Relaxed surfaces of Fe (Fm-3m)

Miller indices refer to the conventional cell with roughly a = 3.6 Å. A slab's termination, or an adsorbate's site, needn't be the most stable one. Unless it was free, the lattice is the bulk crystal's, which may come from another functional.

A (111) slab (Fe7, net moment 19.8 μB), relaxed in r2SCAN:
7
Lattice="2.5801 0 0 -1.29 2.2344 0 0 0 26.7798" pbc="T T F"
Fe 0 0 7.101
Fe 0 1.49 9.19
Fe 1.29 0.745 11.292
Fe 0 0 13.39
Fe 0 1.49 15.488
Fe 1.29 0.745 17.59
Fe 0 0 19.679

A (110) slab (Fe12, net moment 34.4 μB), relaxed in r2SCAN:
12
Lattice="2.5801 0 0 0 3.6488 0 0 0 28.3305" pbc="T T F"
Fe 0 0 7.14
Fe 1.29 1.824 8.301
Fe 0 0 9.659
Fe 1.29 1.824 10.933
Fe 0 0 12.233
Fe 1.29 1.824 13.52
Fe 0 0 14.811
Fe 1.29 1.824 16.097
Fe 0 0 17.397
Fe 1.29 1.824 18.671
Fe 0 0 20.03
Fe 1.29 1.824 21.191

A (100) slab (Fe9, net moment 25.8 μB), relaxed in r2SCAN:
9
Lattice="2.5801 0 0 0 2.5801 0 0 0 28.7351" pbc="T T F"
Fe 0 0 7.111
Fe 1.29 1.29 8.891
Fe 0 0 10.72
Fe 1.29 1.29 12.536
Fe 0 0 14.368
Fe 1.29 1.29 16.199
Fe 0 0 18.015
Fe 1.29 1.29 19.845
Fe 0 0 21.624

A (311) slab (Fe14, net moment 38.5 μB), relaxed in r2SCAN:
14
Lattice="2.5801 0 0 -1.29 4.2786 0 0 0 28.442" pbc="T T F"
Fe 1.29 3.452 7.604
Fe 0 1.57 8.473
Fe 0 4.059 9.61
Fe 1.29 2.24 10.568
Fe 0 0.455 11.654
Fe 0 2.914 12.636
Fe 1.29 1.107 13.723
Fe 1.29 3.56 14.719
Fe 0 1.753 15.806
Fe 0 4.213 16.788
Fe 1.29 2.428 17.874
Fe 0 0.609 18.832
Fe 0 3.097 19.969
Fe 1.29 1.215 20.838

A (221) slab (Fe52, net moment 146.9 μB), relaxed in r2SCAN:
52
Lattice="2.5801 0 0 0 15.4805 0 0 0 29.9514" pbc="T T F"
Fe 1.29 9.872 7.325
Fe 0 14.851 7.666
Fe 1.29 1.733 7.942
Fe 0 4.119 8.226
Fe 0 11.828 8.229
Fe 1.29 6.511 8.487
Fe 0 8.707 9.017
Fe 1.29 13.643 9.395
Fe 0 0.494 9.8
Fe 1.29 10.636 10.024
Fe 1.29 2.858 10.088
Fe 0 5.221 10.372
Fe 1.29 7.525 10.83
Fe 0 12.461 11.14
Fe 1.29 14.694 11.697
Fe 0 9.448 11.796
Fe 0 1.578 11.99
Fe 1.29 3.94 12.261
Fe 0 6.284 12.63
Fe 1.29 11.284 12.885
Fe 1.29 8.261 13.564
Fe 0 13.421 13.595
Fe 1.29 0.308 13.885
Fe 0 2.679 14.159
Fe 1.29 5.042 14.478
Fe 0 10.114 14.631
Fe 0 7.086 15.32
Fe 1.29 12.159 15.473
Fe 0 14.521 15.792
Fe 1.29 1.412 16.066
Fe 0 3.78 16.356
Fe 1.29 8.939 16.387
Fe 1.29 5.917 17.066
Fe 0 10.917 17.321
Fe 1.29 13.26 17.691
Fe 0 0.142 17.961
Fe 0 7.752 18.155
Fe 1.29 2.507 18.255
Fe 0 4.739 18.812
Fe 1.29 9.675 19.122
Fe 0 11.98 19.579
Fe 1.29 6.565 19.928
Fe 1.29 14.343 19.863
Fe 0 1.226 20.151
Fe 1.29 3.557 20.556
Fe 0 8.494 20.934
Fe 1.29 10.69 21.465
Fe 0 5.372 21.723
Fe 0 13.081 21.725
Fe 1.29 15.468 22.009
Fe 0 2.35 22.286
Fe 1.29 7.328 22.626

A (331) slab (Fe14, net moment 40.2 μB), relaxed in r2SCAN:
14
Lattice="2.5801 0 0 1.29 5.6232 0 0 0 25.0222" pbc="T T F"
Fe 1.29 5.49 7.24
Fe 1.29 2.081 7.823
Fe 2.58 4.022 8.766
Fe 2.58 0.593 9.549
Fe 1.29 2.641 10.447
Fe 2.58 4.735 11.244
Fe 2.58 1.168 12.09
Fe 1.29 3.271 12.932
Fe 2.58 5.327 13.778
Fe 2.58 1.798 14.575
Fe 1.29 3.846 15.473
Fe 1.29 0.417 16.256
Fe 2.58 2.358 17.2
Fe 1.29 4.572 17.782

A (531) slab (Fe17, net moment 48.2 μB), relaxed in r2SCAN:
17
Lattice="4.4688 0 0 -0.7448 4.4063 0 0 0 24.0081" pbc="T T F"
Fe 0.052 4.034 7.211
Fe 2.984 0.969 7.612
Fe 0.684 1.91 8.328
Fe 2.775 3.223 8.763
Fe 0.48 4.302 9.539
Fe 3.307 1.171 10.112
Fe 0.985 2.279 10.782
Fe 3.096 3.493 11.364
Fe 1.49 0.252 12.004
Fe 3.608 1.417 12.645
Fe 1.249 2.631 13.226
Fe 3.396 3.739 13.896
Fe 1.754 0.608 14.469
Fe 3.928 1.687 15.245
Fe 1.55 3 15.681
Fe 3.719 3.941 16.396
Fe 2.182 0.876 16.798

A (221) slab (Fe17, net moment 48.7 μB), relaxed in r2SCAN:
17
Lattice="2.5801 0 0 0 7.7402 0 0 0 23.8701" pbc="T T F"
Fe 0 7.56 7.031
Fe 1.29 1.771 7.926
Fe 0 4.21 8.135
Fe 1.29 6.384 8.719
Fe 0 0.589 9.749
Fe 1.29 2.976 10.03
Fe 0 5.245 10.537
Fe 1.29 7.131 11.544
Fe 0 1.72 11.935
Fe 1.29 4.049 12.326
Fe 0 5.935 13.333
Fe 1.29 0.464 13.84
Fe 0 2.851 14.121
Fe 1.29 4.797 15.152
Fe 0 6.97 15.735
Fe 1.29 1.669 15.945
Fe 0 3.62 16.839

A (221) slab (Fe26, net moment 74 μB), relaxed in r2SCAN:
26
Lattice="2.5801 0 0 0 7.7402 0 0 0 29.3433" pbc="T T F"
Fe 0 7.319 7.044
Fe 1.29 1.592 7.857
Fe 0 4.08 8.059
Fe 1.29 6.182 8.76
Fe 0 0.457 9.698
Fe 1.29 2.872 9.93
Fe 0 5.07 10.587
Fe 1.29 7.009 11.523
Fe 0 1.652 11.847
Fe 1.29 3.901 12.37
Fe 0 5.811 13.361
Fe 1.29 0.402 13.727
Fe 0 2.705 14.163
Fe 1.29 4.605 15.181
Fe 0 6.909 15.617
Fe 1.29 1.499 15.982
Fe 0 3.41 16.973
Fe 1.29 5.658 17.496
Fe 0 0.301 17.82
Fe 1.29 2.24 18.756
Fe 0 4.439 19.413
Fe 1.29 6.854 19.645
Fe 0 1.129 20.584
Fe 1.29 3.23 21.284
Fe 0 5.718 21.487
Fe 1.29 7.731 22.299
